Relaxed crystal structures

LaAuBi2 (P4/nmm), relaxed in r2SCAN+rVV10:
{"group": "P4/nmm", "origin": 2, "cell": {"a": 4.67, "c": 10.137}, "sites": [["La", "2c", 0.25, 0.25, 0.2373], ["Au", "2a", 0.75, 0.25, 0], ["Bi", "2b", 0.75, 0.25, 0.5], ["Bi", "2c", 0.25, 0.25, 0.8199]]}

LiLaBi2 (P4/nmm), relaxed in r2SCAN+rVV10:
{"group": "P4/nmm", "origin": 2, "cell": {"a": 4.5, "c": 11.15}, "sites": [["La", "2c", 0.25, 0.25, 0.2582], ["Li", "2a", 0.75, 0.25, 0], ["Bi", "2b", 0.75, 0.25, 0.5], ["Bi", "2c", 0.25, 0.25, 0.8413]]}

LaAuBi2 (P4/nmm), relaxed in r2SCAN:
{"group": "P4/nmm", "origin": 2, "cell": {"a": 4.696, "c": 10.223}, "sites": [["La", "2c", 0.25, 0.25, 0.2371], ["Au", "2a", 0.75, 0.25, 0], ["Bi", "2b", 0.75, 0.25, 0.5], ["Bi", "2c", 0.25, 0.25, 0.8214]]}

SrZnBi2 (I4/mmm), relaxed in r2SCAN+rVV10:
{"group": "I4/mmm", "cell": {"a": 4.539, "c": 22.73}, "sites": [["Sr", "4e", 0, 0, 0.1188], ["Zn", "4d", 0, 0.5, 0.25], ["Bi", "4c", 0, 0.5, 0], ["Bi", "4e", 0, 0, 0.3258]]}

NaSrBi2 (P4/mmm), relaxed in r2SCAN+rVV10:
{"group": "P4/mmm", "cell": {"a": 5.099, "c": 4.747}, "sites": [["Na", "1a", 0, 0, 0], ["Sr", "1c", 0.5, 0.5, 0], ["Bi", "2e", 0, 0.5, 0.5]]}

NaSrBi2 (P4/nmm), relaxed in r2SCAN+rVV10:
{"group": "P4/nmm", "origin": 2, "cell": {"a": 4.476, "c": 13.475}, "sites": [["Sr", "2c", 0.25, 0.25, 0.2869], ["Na", "2a", 0.75, 0.25, 0], ["Bi", "2b", 0.75, 0.25, 0.5], ["Bi", "2c", 0.25, 0.25, 0.8288]]}

CaRhBi2 (P4/nmm), relaxed in r2SCAN+rVV10:
{"group": "P4/nmm", "origin": 2, "cell": {"a": 4.532, "c": 9.864}, "sites": [["Ca", "2c", 0.25, 0.25, 0.2374], ["Rh", "2a", 0.75, 0.25, 0], ["Bi", "2b", 0.75, 0.25, 0.5], ["Bi", "2c", 0.25, 0.25, 0.8484]]}

CaRhBi2 (Cmcm), relaxed in r2SCAN+rVV10:
{"group": "Cmcm", "cell": {"a": 4.296, "b": 11.51, "c": 7.98}, "sites": [["Ca", "4c", 0, 0.4284, 0.25], ["Rh", "4c", 0, 0.7008, 0.25], ["Bi", "8f", 0, 0.1423, 0.0406]]}
